Relaxed surfaces of Pd5Se2 (C2/c)

Miller indices refer to the conventional cell with roughly a = 13.9 Å, b = 6.1 Å, c = 5.6 Å, beta = 93.3°. A slab's termination, or an adsorbate's site, needn't be the most stable one. Unless it was free, the lattice is the bulk crystal's, which may come from another functional.

A (310) slab (60 Pd and 24 Se atoms), relaxed in RPBE with the first 28 atoms held:
84
Lattice="11.264 0 0 5.1034 11.5699 0 0 0 24.3344" pbc="T T F"
Pd 5.489 3.577 10.846
Pd 11.121 3.577 10.846
Pd 3.695 5.87 10.899
Pd 9.327 5.87 10.899
Pd 1.057 0.652 11.004
Pd 6.689 0.652 11.004
Se 8.541 8.461 10.961
Se 14.173 8.461 10.961
Pd 2.673 3.085 11.217
Pd 8.305 3.085 11.217
Se 4.482 1.604 12.098
Se 10.114 1.604 12.098
Se 5.725 6.767 12.237
Se 11.357 6.767 12.237
Pd 6.334 9.249 12.178
Pd 11.966 9.249 12.178
Pd 8.976 10.692 12.156
Pd 14.608 10.692 12.156
Pd 7.534 5.287 13.117
Pd 13.166 5.287 13.117
Pd 3.518 7.719 13.33
Pd 9.15 7.719 13.33
Pd 6.511 2.502 13.435
Pd 12.143 2.502 13.435
Se 6.77 11.48 13.373
Se 12.402 11.48 13.373
Pd 4.718 4.794 13.488
Pd 10.35 4.794 13.488
Se 13.034 10.322 6.467
Se 10.043 7.2 6.766
Se 7.315 11.202 7.144
Se 4.811 6.939 7.192
Pd 9.189 9.498 7.35
Se 9.37 1.743 7.412
Se 5.059 1.957 7.363
Pd 14.749 9.007 7.469
Pd 11.913 8.498 7.597
Pd 6.3 8.931 7.564
Pd 16.133 11.429 7.588
Pd 11.282 11.346 7.798
Pd 13.931 6.406 8.306
Pd 1.728 1.706 8.497
Pd 7.177 2.188 8.622
Pd 3.925 3.779 8.58
Pd 9.419 3.86 8.637
Pd 8.393 7.141 8.589
Pd 11.112 6.031 8.658
Se 12.818 4.278 9.15
Pd 5.728 6.983 9.494
Pd 13.2 10.23 9.502
Pd 7.57 10.419 9.543
Pd 4.323 1.077 9.563
Se 7.345 4.923 9.553
Pd 9.733 1.006 9.732
Pd 4.795 9.702 9.907
Pd 10.389 9.72 9.896
Pd 4.921 10.222 14.438
Pd 10.515 10.24 14.428
Pd 11.738 7.365 14.603
Pd 4.478 1.388 14.841
Se 2.861 3.448 14.782
Pd 5.884 7.295 14.772
Pd 7.74 9.522 14.791
Pd 13.374 9.712 14.833
Se 8.653 4.093 15.184
Pd 1.814 1.231 15.745
Pd 10.358 2.34 15.676
Pd 12.051 4.512 15.697
Pd 3.03 6.183 15.712
Pd 6.282 4.592 15.754
Pd 8.478 6.666 15.837
Pd 7.539 1.965 16.029
Pd 4.028 8.595 16.537
Pd 10.441 8.513 16.747
Pd 14.661 11.443 16.738
Pd 9.01 11.011 16.77
Se 12.101 6.628 16.922
Pd 11.825 10.934 16.866
Se 5.148 6.415 16.972
Pd 6.121 10.443 16.985
Se 5.395 1.432 17.143
Se 7.996 8.739 17.19
Se 11.427 1.171 17.568
Se 13.54 9.619 17.867

A (310) slab (60 Pd and 24 Se atoms), relaxed in RPBE with the first 46 atoms held:
84
Lattice="11.264 0 0 5.1034 11.5699 0 0 0 24.3344" pbc="T T F"
Se 13.034 10.322 5.217
Se 10.043 7.2 5.516
Se 4.811 6.939 5.942
Se 7.315 11.202 5.894
Se 5.059 1.957 6.113
Pd 9.189 9.498 6.1
Se 9.37 1.743 6.162
Pd 14.749 9.007 6.219
Pd 11.913 8.498 6.347
Pd 6.3 8.931 6.314
Pd 16.133 11.429 6.338
Pd 11.282 11.346 6.548
Pd 13.931 6.406 7.056
Pd 1.728 1.706 7.247
Pd 3.925 3.779 7.33
Pd 8.393 7.141 7.339
Pd 7.177 2.188 7.372
Pd 9.419 3.86 7.387
Pd 11.112 6.031 7.408
Se 12.818 4.278 7.9
Pd 5.728 6.983 8.244
Pd 4.323 1.077 8.313
Se 7.345 4.923 8.303
Pd 13.2 10.23 8.252
Pd 7.57 10.419 8.293
Pd 9.733 1.006 8.482
Pd 10.389 9.72 8.646
Pd 4.795 9.702 8.657
Pd 5.489 3.577 9.596
Pd 11.121 3.577 9.596
Pd 3.695 5.87 9.649
Pd 9.327 5.87 9.649
Se 8.541 8.461 9.711
Se 14.173 8.461 9.711
Pd 1.057 0.652 9.754
Pd 6.689 0.652 9.754
Pd 2.673 3.085 9.967
Pd 8.305 3.085 9.967
Se 4.482 1.604 10.848
Se 10.114 1.604 10.848
Pd 6.334 9.249 10.928
Pd 11.966 9.249 10.928
Pd 8.976 10.692 10.906
Pd 14.608 10.692 10.906
Se 5.725 6.767 10.987
Se 11.357 6.767 10.987
Pd 13.141 5.265 11.703
Pd 7.498 5.257 11.913
Pd 9.255 7.756 11.979
Pd 14.649 7.807 12.024
Pd 6.607 2.543 12.113
Pd 12.155 2.592 12.1
Se 6.8 11.411 12.121
Se 12.41 11.497 12.083
Pd 4.572 4.748 12.177
Pd 10.258 4.84 12.226
Pd 4.911 10.218 13.197
Pd 10.525 10.285 13.161
Pd 11.815 7.395 13.315
Se 2.827 3.426 13.541
Pd 5.749 7.281 13.477
Pd 7.731 9.444 13.514
Pd 4.539 1.467 13.565
Pd 13.365 9.771 13.609
Se 8.619 4.127 13.994
Pd 10.352 2.351 14.344
Pd 12.02 4.562 14.343
Pd 1.793 1.156 14.354
Pd 6.178 4.556 14.431
Pd 3.015 6.2 14.399
Pd 8.399 6.74 14.468
Pd 7.525 1.972 14.762
Pd 3.996 8.609 15.316
Pd 10.42 8.509 15.426
Pd 8.994 11.026 15.455
Pd 14.656 11.486 15.507
Se 12.104 6.637 15.645
Pd 11.813 10.95 15.625
Se 5.118 6.416 15.693
Pd 6.103 10.443 15.732
Se 5.376 1.441 15.893
Se 7.993 8.765 15.938
Se 11.458 1.217 16.239
Se 13.538 9.67 16.653

A (310) slab with O added as an adsorbate (1 O, 60 Pd and 24 Se atoms), relaxed in RPBE with the first 46 atoms held:
85
Lattice="11.264 0 0 5.1034 11.5699 0 0 0 24.3344" pbc="T T F"
Se 13.034 10.322 5.217
Se 10.043 7.2 5.516
Se 4.811 6.939 5.942
Se 7.315 11.202 5.894
Se 5.059 1.957 6.113
Pd 9.189 9.498 6.1
Se 9.37 1.743 6.162
Pd 14.749 9.007 6.219
Pd 11.913 8.498 6.347
Pd 6.3 8.931 6.314
Pd 16.133 11.429 6.338
Pd 11.282 11.346 6.548
Pd 13.931 6.406 7.056
Pd 1.728 1.706 7.247
Pd 3.925 3.779 7.33
Pd 8.393 7.141 7.339
Pd 7.177 2.188 7.372
Pd 9.419 3.86 7.387
Pd 11.112 6.031 7.408
Se 12.818 4.278 7.9
Pd 5.728 6.983 8.244
Pd 4.323 1.077 8.313
Se 7.345 4.923 8.303
Pd 13.2 10.23 8.252
Pd 7.57 10.419 8.293
Pd 9.733 1.006 8.482
Pd 10.389 9.72 8.646
Pd 4.795 9.702 8.657
Pd 5.489 3.577 9.596
Pd 11.121 3.577 9.596
Pd 3.695 5.87 9.649
Pd 9.327 5.87 9.649
Se 8.541 8.461 9.711
Se 14.173 8.461 9.711
Pd 1.057 0.652 9.754
Pd 6.689 0.652 9.754
Pd 2.673 3.085 9.967
Pd 8.305 3.085 9.967
Se 4.482 1.604 10.848
Se 10.114 1.604 10.848
Pd 6.334 9.249 10.928
Pd 11.966 9.249 10.928
Pd 8.976 10.692 10.906
Pd 14.608 10.692 10.906
Se 5.725 6.767 10.987
Se 11.357 6.767 10.987
Pd 13.097 5.241 11.703
Pd 7.444 5.18 11.818
Pd 9.084 7.733 12.024
Pd 6.812 2.425 12.142
Pd 12.095 2.546 12.116
Pd 10.238 4.764 12.113
Pd 3.525 7.609 12.101
Se 6.765 11.518 12.099
Se 12.495 11.468 12.117
Pd 4.555 4.647 12.162
Pd 4.987 10.238 13.18
Pd 10.617 10.327 13.174
Pd 11.665 7.516 13.272
Pd 4.442 1.961 13.412
Pd 6.38 7.332 13.438
Se 2.451 3.678 13.628
Pd 13.506 9.694 13.55
Pd 7.904 9.788 13.551
Se 8.513 3.717 13.697
Se 4.203 6.303 14.307
Pd 10.435 2.384 14.448
Pd 11.755 4.95 14.437
Pd 9.004 6.14 14.435
Pd 1.9 1.445 14.545
Pd 6.208 4.395 14.483
Pd 7.528 1.697 14.934
Pd 4.47 8.542 15.321
Pd 9.782 8.615 15.34
Pd 4.222 0.032 15.393
Pd 13.245 7.315 15.488
Pd 14.742 11.344 15.473
Se 7.258 8.278 15.552
Se 5.291 2.285 15.677
Pd 6.365 10.616 15.684
Pd 12.002 10.632 15.727
Se 10.93 6.55 16.106
Se 11.442 1.171 16.346
O 10.2 10.224 16.582
Se 13.866 9.403 16.705

A (310) slab with CO added as an adsorbate (1 C, 1 O, 60 Pd and 24 Se atoms), relaxed in RPBE with the first 46 atoms held:
86
Lattice="11.264 0 0 5.1034 11.5699 0 0 0 24.3344" pbc="T T F"
Se 13.034 10.322 5.217
Se 10.043 7.2 5.516
Se 4.811 6.939 5.942
Se 7.315 11.202 5.894
Se 5.059 1.957 6.113
Pd 9.189 9.498 6.1
Se 9.37 1.743 6.162
Pd 14.749 9.007 6.219
Pd 11.913 8.498 6.347
Pd 6.3 8.931 6.314
Pd 16.133 11.429 6.338
Pd 11.282 11.346 6.548
Pd 13.931 6.406 7.056
Pd 1.728 1.706 7.247
Pd 3.925 3.779 7.33
Pd 8.393 7.141 7.339
Pd 7.177 2.188 7.372
Pd 9.419 3.86 7.387
Pd 11.112 6.031 7.408
Se 12.818 4.278 7.9
Pd 5.728 6.983 8.244
Pd 4.323 1.077 8.313
Se 7.345 4.923 8.303
Pd 13.2 10.23 8.252
Pd 7.57 10.419 8.293
Pd 9.733 1.006 8.482
Pd 10.389 9.72 8.646
Pd 4.795 9.702 8.657
Pd 5.489 3.577 9.596
Pd 11.121 3.577 9.596
Pd 3.695 5.87 9.649
Pd 9.327 5.87 9.649
Se 8.541 8.461 9.711
Se 14.173 8.461 9.711
Pd 1.057 0.652 9.754
Pd 6.689 0.652 9.754
Pd 2.673 3.085 9.967
Pd 8.305 3.085 9.967
Se 4.482 1.604 10.848
Se 10.114 1.604 10.848
Pd 6.334 9.249 10.928
Pd 11.966 9.249 10.928
Pd 8.976 10.692 10.906
Pd 14.608 10.692 10.906
Se 5.725 6.767 10.987
Se 11.357 6.767 10.987
Pd 13.16 5.293 11.705
Pd 7.504 5.188 11.806
Pd 8.989 7.735 12.012
Pd 3.626 7.765 12.045
Pd 6.769 2.461 12.119
Pd 12.141 2.483 12.117
Pd 10.329 4.773 12.148
Se 6.739 11.492 12.069
Se 12.465 11.471 12.099
Pd 4.66 4.804 12.284
Pd 4.945 10.229 13.172
Pd 10.547 10.398 13.188
Pd 11.407 7.503 13.347
Se 2.66 3.564 13.427
Pd 4.506 1.725 13.473
Pd 6.402 7.232 13.485
Pd 7.822 9.761 13.546
Se 8.55 3.703 13.616
Pd 13.395 9.617 13.609
Pd 10.452 2.417 14.442
Pd 12.015 4.778 14.411
Pd 8.998 6.11 14.407
Pd 6.336 4.25 14.614
Se 4.511 5.995 14.618
Pd 1.908 1.687 14.819
Pd 7.642 1.684 14.832
Pd 13.523 7.03 15.095
Pd 4.599 8.446 15.303
Pd 9.745 8.751 15.414
Pd 14.724 11.371 15.384
Se 7.18 8.392 15.599
Pd 9.071 11.472 15.558
Se 5.428 1.996 15.74
Pd 6.32 10.728 15.666
Pd 11.73 10.771 15.731
Se 11.094 6.653 15.764
Se 13.707 9.314 16.184
Se 11.327 1.214 16.409
C 10.071 10.199 16.899
O 9.988 10.14 18.08

A (310) slab (60 Pd and 24 Se atoms), relaxed in RPBE with the first 46 atoms held:
84
Lattice="11.264 0 0 5.1034 11.5699 0 0 0 24.3344" pbc="T T F"
Se 13.034 10.322 5.217
Se 10.043 7.2 5.516
Se 4.811 6.939 5.942
Se 7.315 11.202 5.894
Se 5.059 1.957 6.113
Pd 9.189 9.498 6.1
Se 9.37 1.743 6.162
Pd 14.749 9.007 6.219
Pd 11.913 8.498 6.347
Pd 6.3 8.931 6.314
Pd 16.133 11.429 6.338
Pd 11.282 11.346 6.548
Pd 13.931 6.406 7.056
Pd 1.728 1.706 7.247
Pd 3.925 3.779 7.33
Pd 8.393 7.141 7.339
Pd 7.177 2.188 7.372
Pd 9.419 3.86 7.387
Pd 11.112 6.031 7.408
Se 12.818 4.278 7.9
Pd 5.728 6.983 8.244
Pd 4.323 1.077 8.313
Se 7.345 4.923 8.303
Pd 13.2 10.23 8.252
Pd 7.57 10.419 8.293
Pd 9.733 1.006 8.482
Pd 10.389 9.72 8.646
Pd 4.795 9.702 8.657
Pd 5.489 3.577 9.596
Pd 11.121 3.577 9.596
Pd 3.695 5.87 9.649
Pd 9.327 5.87 9.649
Se 8.541 8.461 9.711
Se 14.173 8.461 9.711
Pd 1.057 0.652 9.754
Pd 6.689 0.652 9.754
Pd 2.673 3.085 9.967
Pd 8.305 3.085 9.967
Se 4.482 1.604 10.848
Se 10.114 1.604 10.848
Pd 6.334 9.249 10.928
Pd 11.966 9.249 10.928
Pd 8.976 10.692 10.906
Pd 14.608 10.692 10.906
Se 5.725 6.767 10.987
Se 11.357 6.767 10.987
Pd 13.113 5.231 11.675
Pd 7.491 5.218 11.797
Pd 9.115 7.734 11.996
Pd 6.561 2.461 12.149
Pd 12.142 2.476 12.136
Pd 3.507 7.635 12.106
Se 6.762 11.525 12.062
Se 12.451 11.52 12.094
Pd 4.623 4.697 12.161
Pd 10.332 4.81 12.323
Pd 4.981 10.246 13.157
Pd 10.655 10.25 13.177
Pd 11.689 7.478 13.274
Se 2.674 3.599 13.473
Pd 6.269 7.537 13.455
Pd 13.458 9.722 13.529
Pd 7.92 9.799 13.45
Se 8.416 3.824 13.729
Pd 4.767 2.536 14.336
Se 4.17 6.381 14.332
Pd 8.831 6.296 14.43
Pd 10.495 2.68 14.499
Pd 6.271 4.882 14.454
Pd 12.264 5.025 14.589
Pd 1.939 1.715 14.821
Pd 7.556 1.752 14.791
Pd 4.229 8.655 15.287
Pd 9.917 8.68 15.341
Pd 9.122 11.368 15.295
Pd 14.726 11.504 15.295
Se 7.433 8.438 15.533
Pd 6.338 10.71 15.6
Pd 12.774 7.868 15.745
Pd 11.883 10.692 15.729
Se 10.799 6.406 15.974
Se 5.628 1.276 16.244
Se 11.362 1.256 16.342
Se 13.883 9.762 16.809

A (111) slab (60 Pd and 24 Se atoms), relaxed in RPBE with the first 36 atoms held:
84
Lattice="8.3481 0 0 3.8353 14.7679 0 0 0 26.0561" pbc="T T F"
Pd 1.4 4.037 10.708
Pd 3.318 11.421 10.708
Pd 7.275 2.405 11.058
Pd 7.21 5.413 11.08
Pd 9.193 9.789 11.058
Pd 9.128 12.797 11.08
Pd 4.737 3.781 11.43
Pd 6.654 11.165 11.43
Pd 9.64 6.963 11.596
Pd 11.558 14.347 11.596
Pd 4.606 6.7 12.338
Pd 6.523 14.084 12.338
Pd 1.282 1.849 12.625
Pd 3.199 9.233 12.625
Se 3.767 1.613 12.732
Se 2.705 5.032 12.713
Se 5.684 8.997 12.732
Se 4.623 12.416 12.713
Se 7.232 1.396 13.343
Se 6.17 4.816 13.324
Se 9.149 8.78 13.343
Se 8.088 12.2 13.324
Pd 8.655 4.579 13.431
Pd 10.572 11.963 13.431
Pd 7.249 7.112 13.718
Pd 9.166 14.496 13.718
Pd 2.214 6.849 14.46
Pd 4.132 14.233 14.46
Pd 5.2 2.647 14.626
Pd 7.117 10.031 14.626
Pd 2.726 1.015 14.976
Pd 2.662 4.023 14.998
Pd 4.644 8.399 14.976
Pd 4.579 11.407 14.998
Pd 8.536 2.391 15.348
Pd 10.454 9.775 15.348
Se 6.146 5.463 7.216
Se 6.924 13.183 7.167
Pd 4.916 14.63 7.799
Pd 3.979 0.626 7.908
Pd 6.756 7.69 7.868
Pd 9.258 12.88 8.289
Pd 5.037 11.832 8.393
Pd 8.319 5.326 8.476
Pd 6.73 0.821 8.605
Se 5.251 9.426 8.642
Se 10.014 10.417 8.742
Se 8.547 2.591 8.798
Pd 6.159 3.598 8.798
Pd 7.507 10.489 8.772
Pd 9.181 8.054 8.874
Se 11.544 13.398 9.096
Se 3.909 2.698 9.241
Se 2.249 6.12 9.309
Pd 4.866 6.016 9.373
Pd 6.857 13.398 9.686
Pd 1.924 1.218 10.039
Pd 3.488 8.376 10.006
Pd 6.626 8.185 10.598
Pd 4.834 0.781 10.65
Pd 7.02 13.031 15.406
Pd 5.228 5.627 15.458
Pd 8.366 5.436 16.05
Pd 9.93 12.594 16.017
Pd 4.997 0.414 16.37
Se 9.605 7.693 16.747
Pd 6.988 7.796 16.683
Se 7.945 11.115 16.816
Se 0.31 0.414 16.96
Pd 2.673 5.759 17.182
Pd 4.347 3.324 17.284
Se 1.84 3.395 17.314
Pd 5.695 10.214 17.258
Se 3.308 11.222 17.258
Se 6.604 4.386 17.414
Pd 5.124 12.992 17.451
Pd 3.535 8.486 17.58
Pd 6.817 1.98 17.663
Pd 2.596 0.932 17.767
Pd 7.875 13.187 18.148
Pd 5.098 6.122 18.188
Pd 10.773 13.95 18.257
Se 5.708 8.35 18.84
Se 4.93 0.63 18.889

A (111) slab with O added as an adsorbate (1 O, 60 Pd and 24 Se atoms), relaxed in RPBE with the first 42 atoms held:
85
Lattice="8.3481 0 0 3.8353 14.7679 0 0 0 26.0561" pbc="T T F"
Se 6.924 13.183 5.917
Se 6.146 5.463 5.966
Pd 4.916 14.63 6.549
Pd 6.756 7.69 6.618
Pd 3.979 0.626 6.658
Pd 9.258 12.88 7.039
Pd 5.037 11.832 7.143
Pd 8.319 5.326 7.226
Pd 6.73 0.821 7.355
Se 5.251 9.426 7.392
Se 8.547 2.591 7.548
Pd 6.159 3.598 7.548
Se 10.014 10.417 7.492
Pd 7.507 10.489 7.522
Pd 9.181 8.054 7.624
Se 11.544 13.398 7.846
Se 3.909 2.698 7.991
Pd 4.866 6.016 8.123
Se 2.249 6.12 8.059
Pd 6.857 13.398 8.436
Pd 1.924 1.218 8.789
Pd 3.488 8.376 8.756
Pd 6.626 8.185 9.348
Pd 4.834 0.781 9.4
Pd 1.4 4.037 9.458
Pd 3.318 11.421 9.458
Pd 7.275 2.405 9.808
Pd 7.21 5.413 9.83
Pd 9.193 9.789 9.808
Pd 9.128 12.797 9.83
Pd 4.737 3.781 10.18
Pd 6.654 11.165 10.18
Pd 9.64 6.963 10.346
Pd 11.558 14.347 10.346
Pd 4.606 6.7 11.088
Pd 6.523 14.084 11.088
Pd 1.282 1.849 11.375
Pd 3.199 9.233 11.375
Se 3.767 1.613 11.482
Se 2.705 5.032 11.463
Se 5.684 8.997 11.482
Se 4.623 12.416 11.463
Se 6.208 4.826 12.016
Se 8.116 12.218 11.991
Se 9.141 8.798 12.082
Pd 10.569 11.836 12.078
Se 7.236 1.465 12.166
Pd 8.706 4.621 12.238
Pd 9.236 14.482 12.331
Pd 7.261 7.124 12.49
Pd 2.132 6.918 13.198
Pd 4.039 14.29 13.247
Pd 7.157 10.067 13.312
Pd 2.912 3.811 13.608
Pd 2.788 0.914 13.674
Pd 5.854 2.951 13.708
Pd 4.676 8.484 13.701
Pd 4.461 11.532 13.784
Pd 5.093 5.728 14.026
Pd 8.704 2.534 14.077
Pd 6.999 12.935 14.097
Pd 10.34 9.779 14.169
Pd 9.986 12.666 14.657
Pd 7.873 5.1 14.898
Pd 5.146 0.552 14.979
Pd 7.041 7.724 15.306
Se 9.599 7.67 15.495
Se 8.102 11.083 15.48
Se 0.507 0.444 15.622
Pd 2.665 5.714 15.739
Se 2.111 3.32 15.945
Pd 5.792 10.179 15.859
Se 3.319 11.283 16.024
Pd 4.585 3.415 16.17
Pd 3.548 8.479 16.253
Pd 7.047 2.072 16.353
Pd 5.216 12.845 16.45
Pd 2.787 1.039 16.636
Pd 5.113 6.134 16.74
Pd 8.072 13.267 16.742
Pd 10.951 14.004 16.874
Se 6.785 4.42 16.984
Se 5.749 8.331 17.444
Se 5.224 0.755 17.511
O 6.383 13.956 17.683

A (111) slab with O added as an adsorbate (1 O, 60 Pd and 24 Se atoms), relaxed in RPBE with the first 42 atoms held:
85
Lattice="8.3481 0 0 3.8353 14.7679 0 0 0 26.0561" pbc="T T F"
Se 6.924 13.183 5.917
Se 6.146 5.463 5.966
Pd 4.916 14.63 6.549
Pd 6.756 7.69 6.618
Pd 3.979 0.626 6.658
Pd 9.258 12.88 7.039
Pd 5.037 11.832 7.143
Pd 8.319 5.326 7.226
Pd 6.73 0.821 7.355
Se 5.251 9.426 7.392
Se 8.547 2.591 7.548
Pd 6.159 3.598 7.548
Se 10.014 10.417 7.492
Pd 7.507 10.489 7.522
Pd 9.181 8.054 7.624
Se 11.544 13.398 7.846
Se 3.909 2.698 7.991
Pd 4.866 6.016 8.123
Se 2.249 6.12 8.059
Pd 6.857 13.398 8.436
Pd 1.924 1.218 8.789
Pd 3.488 8.376 8.756
Pd 6.626 8.185 9.348
Pd 4.834 0.781 9.4
Pd 1.4 4.037 9.458
Pd 3.318 11.421 9.458
Pd 7.275 2.405 9.808
Pd 7.21 5.413 9.83
Pd 9.193 9.789 9.808
Pd 9.128 12.797 9.83
Pd 4.737 3.781 10.18
Pd 6.654 11.165 10.18
Pd 9.64 6.963 10.346
Pd 11.558 14.347 10.346
Pd 4.606 6.7 11.088
Pd 6.523 14.084 11.088
Pd 1.282 1.849 11.375
Pd 3.199 9.233 11.375
Se 3.767 1.613 11.482
Se 2.705 5.032 11.463
Se 5.684 8.997 11.482
Se 4.623 12.416 11.463
Se 6.198 4.8 12.035
Se 8.12 12.185 11.964
Se 9.122 8.795 12.095
Pd 10.561 11.819 12.084
Se 7.241 1.43 12.156
Pd 8.681 4.617 12.204
Pd 9.234 14.468 12.327
Pd 7.24 7.121 12.539
Pd 2.069 6.923 13.233
Pd 7.091 10.104 13.323
Pd 4.023 14.271 13.312
Pd 5.542 2.776 13.546
Pd 2.747 0.981 13.634
Pd 2.774 3.886 13.651
Pd 4.682 8.421 13.707
Pd 4.46 11.424 13.725
Pd 8.555 2.55 14.059
Pd 5.168 5.652 14.076
Pd 7.083 13.016 14.059
Pd 10.396 9.754 14.164
Pd 10.06 12.634 14.661
Pd 8.139 5.245 14.937
Pd 5.037 0.425 14.984
Pd 7.014 7.794 15.351
Se 8.048 11.146 15.496
Se 9.587 7.735 15.564
Se 0.312 0.526 15.675
Pd 2.634 5.77 15.792
Se 1.914 3.424 15.964
Pd 5.769 10.29 15.968
Se 3.359 11.259 16.041
Pd 4.392 3.431 16.123
Pd 5.128 13.084 16.065
Pd 6.791 2.116 16.289
Pd 3.562 8.553 16.27
Pd 2.632 0.968 16.432
Pd 5.098 6.13 16.75
Pd 7.873 13.243 16.792
Se 6.816 4.462 16.883
Pd 10.769 14.037 16.911
Se 4.932 0.733 17.506
Se 5.727 8.353 17.478
O 7.487 4.509 18.418

A (111) slab with O added as an adsorbate (1 O, 60 Pd and 24 Se atoms), relaxed in RPBE with the first 42 atoms held:
85
Lattice="8.3481 0 0 3.8353 14.7679 0 0 0 26.0561" pbc="T T F"
Se 6.924 13.183 5.917
Se 6.146 5.463 5.966
Pd 4.916 14.63 6.549
Pd 6.756 7.69 6.618
Pd 3.979 0.626 6.658
Pd 9.258 12.88 7.039
Pd 5.037 11.832 7.143
Pd 8.319 5.326 7.226
Pd 6.73 0.821 7.355
Se 5.251 9.426 7.392
Se 8.547 2.591 7.548
Pd 6.159 3.598 7.548
Se 10.014 10.417 7.492
Pd 7.507 10.489 7.522
Pd 9.181 8.054 7.624
Se 11.544 13.398 7.846
Se 3.909 2.698 7.991
Pd 4.866 6.016 8.123
Se 2.249 6.12 8.059
Pd 6.857 13.398 8.436
Pd 1.924 1.218 8.789
Pd 3.488 8.376 8.756
Pd 6.626 8.185 9.348
Pd 4.834 0.781 9.4
Pd 1.4 4.037 9.458
Pd 3.318 11.421 9.458
Pd 7.275 2.405 9.808
Pd 7.21 5.413 9.83
Pd 9.193 9.789 9.808
Pd 9.128 12.797 9.83
Pd 4.737 3.781 10.18
Pd 6.654 11.165 10.18
Pd 9.64 6.963 10.346
Pd 11.558 14.347 10.346
Pd 4.606 6.7 11.088
Pd 6.523 14.084 11.088
Pd 1.282 1.849 11.375
Pd 3.199 9.233 11.375
Se 3.767 1.613 11.482
Se 2.705 5.032 11.463
Se 5.684 8.997 11.482
Se 4.623 12.416 11.463
Se 6.209 4.803 12.022
Se 8.101 12.258 12.006
Se 9.133 8.779 12.08
Pd 10.556 11.804 12.054
Se 7.24 1.487 12.169
Pd 8.701 4.643 12.267
Pd 9.256 14.497 12.312
Pd 7.246 7.118 12.482
Pd 2.199 6.934 13.206
Pd 4.017 14.279 13.239
Pd 7.12 10.108 13.283
Pd 2.763 0.887 13.628
Pd 2.852 3.794 13.604
Pd 5.714 2.876 13.664
Pd 4.726 8.541 13.742
Pd 4.469 11.528 13.791
Pd 5.01 5.733 13.964
Pd 8.64 2.51 14.083
Pd 10.399 9.777 14.192
Pd 7.076 12.946 14.228
Pd 10.083 12.679 14.582
Pd 7.683 5.022 14.896
Pd 5.069 0.401 14.985
Pd 7.074 7.754 15.256
Se 8.319 10.985 15.314
Se 9.655 7.651 15.504
Se 0.42 0.333 15.641
Pd 2.681 5.667 15.762
Se 2.011 3.291 15.946
Pd 5.849 10.286 15.973
Se 3.361 11.306 16.054
Pd 4.488 3.346 16.164
Pd 6.937 1.941 16.33
Pd 3.606 8.461 16.251
Pd 2.714 0.895 16.472
Pd 5.206 13.055 16.558
Pd 5.16 6.08 16.681
Pd 10.809 13.865 16.934
Se 6.71 4.272 17.004
Pd 8.017 13.109 17.002
Se 5.813 8.271 17.381
Se 5.043 0.609 17.49
O 6.511 11.824 17.452

A (111) slab with CO added as an adsorbate (1 C, 1 O, 60 Pd and 24 Se atoms), relaxed in RPBE with the first 42 atoms held:
86
Lattice="8.3481 0 0 3.8353 14.7679 0 0 0 26.0561" pbc="T T F"
Se 6.924 13.183 5.917
Se 6.146 5.463 5.966
Pd 4.916 14.63 6.549
Pd 6.756 7.69 6.618
Pd 3.979 0.626 6.658
Pd 9.258 12.88 7.039
Pd 5.037 11.832 7.143
Pd 8.319 5.326 7.226
Pd 6.73 0.821 7.355
Se 5.251 9.426 7.392
Se 8.547 2.591 7.548
Pd 6.159 3.598 7.548
Se 10.014 10.417 7.492
Pd 7.507 10.489 7.522
Pd 9.181 8.054 7.624
Se 11.544 13.398 7.846
Se 3.909 2.698 7.991
Pd 4.866 6.016 8.123
Se 2.249 6.12 8.059
Pd 6.857 13.398 8.436
Pd 1.924 1.218 8.789
Pd 3.488 8.376 8.756
Pd 6.626 8.185 9.348
Pd 4.834 0.781 9.4
Pd 1.4 4.037 9.458
Pd 3.318 11.421 9.458
Pd 7.275 2.405 9.808
Pd 7.21 5.413 9.83
Pd 9.193 9.789 9.808
Pd 9.128 12.797 9.83
Pd 4.737 3.781 10.18
Pd 6.654 11.165 10.18
Pd 9.64 6.963 10.346
Pd 11.558 14.347 10.346
Pd 4.606 6.7 11.088
Pd 6.523 14.084 11.088
Pd 1.282 1.849 11.375
Pd 3.199 9.233 11.375
Se 3.767 1.613 11.482
Se 2.705 5.032 11.463
Se 5.684 8.997 11.482
Se 4.623 12.416 11.463
Se 6.204 4.821 12.023
Se 8.125 12.222 11.985
Se 9.146 8.797 12.081
Pd 10.57 11.822 12.083
Se 7.24 1.476 12.175
Pd 8.701 4.639 12.255
Pd 9.255 14.481 12.317
Pd 7.256 7.129 12.499
Pd 2.127 6.928 13.213
Pd 7.124 10.072 13.294
Pd 4.057 14.285 13.262
Pd 2.792 0.934 13.634
Pd 2.874 3.84 13.632
Pd 5.775 2.923 13.689
Pd 4.67 8.49 13.71
Pd 4.476 11.536 13.793
Pd 5.083 5.725 14.025
Pd 8.682 2.528 14.072
Pd 7.066 12.983 14.113
Pd 10.357 9.786 14.19
Pd 10.014 12.67 14.638
Pd 7.836 5.08 14.932
Pd 5.127 0.469 14.965
Pd 7.028 7.74 15.298
Se 8.143 11.057 15.412
Se 9.602 7.696 15.517
Se 0.432 0.443 15.643
Pd 2.631 5.718 15.754
Pd 5.811 10.227 15.898
Se 2.023 3.34 15.976
Se 3.347 11.308 16.052
Pd 4.505 3.393 16.179
Pd 6.968 2.065 16.327
Pd 3.56 8.495 16.265
Pd 2.748 0.961 16.466
Pd 5.281 12.944 16.463
Pd 5.091 6.121 16.733
Pd 7.997 13.232 16.876
Pd 10.856 13.986 16.904
Se 6.737 4.396 17.01
Se 5.762 8.312 17.431
Se 5.105 0.758 17.502
C 6.436 12.946 18.133
O 6.258 12.818 19.285
